Relaxed structures: R-3m BaGeF6(11-20) on P42/mnm MgF2(100)

3 cells of BaGeF6(11-20) on 6 of MgF2(100), with [1-102] along [001]; the film is strained by −2.4% and −4.0% in the plane and +2.1% along its normal. The learned potential PET-MAD placed the film on the substrate, for up to three pairs of terminations. DFT then relaxed up to 6 Å on each side of the interface, with the rest of the substrate held and the rest of the film rigid, and the same atoms of each slab alone.

The strained slab of R-3m BaGeF6(11-20) alone (15 Ba, 90 F and 15 Ge atoms), relaxed in r2SCAN+rVV10:
120
Lattice="-6.0533 0 0 -3.0267 -13.759 0 0 0 30.72" pbc="T T F"
F -8.217 -12.189 6.56
F -7.21 -7.605 6.559
F -6.2 -3.018 6.559
F -6.403 -10.083 6.792
F -5.394 -5.496 6.792
F -4.385 -0.909 6.793
F -5.898 -12.893 7.591
F -4.89 -8.306 7.59
F -3.88 -3.72 7.59
Ge -6.643 -8.681 7.85
Ge -7.651 -13.268 7.851
Ge -5.633 -4.095 7.85
Ba -4.136 -10.991 8.029
Ba -3.127 -6.404 8.03
Ba -2.118 -1.818 8.03
F -3.338 -13.654 8.16
F -2.33 -9.069 8.161
F -1.321 -4.482 8.161
F -7.816 -11.897 9.03
F -6.804 -7.31 9.029
F -5.797 -2.724 9.03
F -6.154 -9.713 9.268
F -5.145 -5.128 9.267
F -4.135 -0.542 9.268
F -5.013 -12.149 10.379
F -4.003 -7.561 10.38
F -2.995 -2.976 10.38
F -3.387 -10.043 10.477
F -2.377 -5.457 10.477
F -1.37 -0.871 10.478
F -2.885 -12.967 11.552
Ba -7.136 -11.008 11.626
F -1.876 -8.38 11.551
Ba -6.127 -6.421 11.626
F -0.867 -3.795 11.551
Ba -5.118 -1.835 11.627
Ge -4.634 -13.324 11.69
Ge -3.625 -8.738 11.691
Ge -2.615 -4.151 11.691
F -6.387 -13.638 11.793
F -5.378 -9.051 11.794
F -4.369 -4.465 11.793
F -4.839 -12.066 12.947
F -3.279 -9.961 12.945
F -3.83 -7.479 12.947
F -2.27 -5.375 12.945
F -2.821 -2.893 12.947
F -1.261 -0.789 12.945
F -7.859 -12.063 14.12
F -6.305 -9.96 14.121
F -6.85 -7.476 14.12
F -5.296 -5.373 14.121
F -5.841 -2.89 14.12
F -4.287 -0.787 14.121
F -3.3 -13.601 15.384
Ge -7.588 -13.304 15.39
F -5.824 -13.005 15.39
Ba -4.057 -11.01 15.388
F -2.291 -9.015 15.384
Ge -6.579 -8.718 15.39
F -4.815 -8.418 15.39
Ba -3.049 -6.423 15.388
F -1.282 -4.429 15.384
Ge -5.57 -4.131 15.39
F -3.806 -3.832 15.39
Ba -2.04 -1.837 15.388
F -7.866 -12.066 16.66
F -6.305 -9.961 16.658
F -6.857 -7.479 16.66
F -5.296 -5.375 16.658
F -5.848 -2.893 16.66
F -4.288 -0.789 16.658
F -4.832 -12.063 17.834
F -3.279 -9.96 17.834
F -3.823 -7.476 17.834
F -2.27 -5.373 17.834
F -2.814 -2.89 17.834
F -1.261 -0.787 17.834
F -6.331 -13.641 19.075
Ge -4.575 -13.308 19.09
F -8.874 -12.966 19.131
Ba -7.095 -11.009 19.147
F -5.322 -9.054 19.075
Ge -3.566 -8.721 19.09
F -7.865 -8.38 19.131
Ba -6.086 -6.423 19.147
F -4.313 -4.468 19.075
Ge -2.557 -4.135 19.09
F -6.857 -3.793 19.131
Ba -5.077 -1.837 19.147
F -3.273 -9.975 20.345
F -2.264 -5.388 20.345
F -1.255 -0.802 20.345
F -4.902 -12.085 20.368
F -3.893 -7.499 20.368
F -2.884 -2.912 20.368
F -7.892 -12.049 21.649
F -6.225 -9.875 21.595
F -6.883 -7.463 21.649
F -5.216 -5.289 21.595
F -5.874 -2.877 21.649
F -4.207 -0.702 21.595
F -3.3 -13.705 22.849
Ba -4.073 -11.003 22.762
F -2.292 -9.119 22.849
Ba -3.064 -6.416 22.762
F -1.283 -4.532 22.849
Ba -2.055 -1.83 22.762
Ge -7.6 -13.294 22.941
Ge -6.591 -8.708 22.941
Ge -5.582 -4.122 22.941
F -5.843 -12.885 22.983
F -4.834 -8.299 22.983
F -3.825 -3.712 22.983
F -6.224 -9.989 24.109
F -5.215 -5.403 24.109
F -4.206 -0.817 24.109
F -8.042 -12.087 24.161
F -7.033 -7.501 24.161
F -6.024 -2.914 24.161
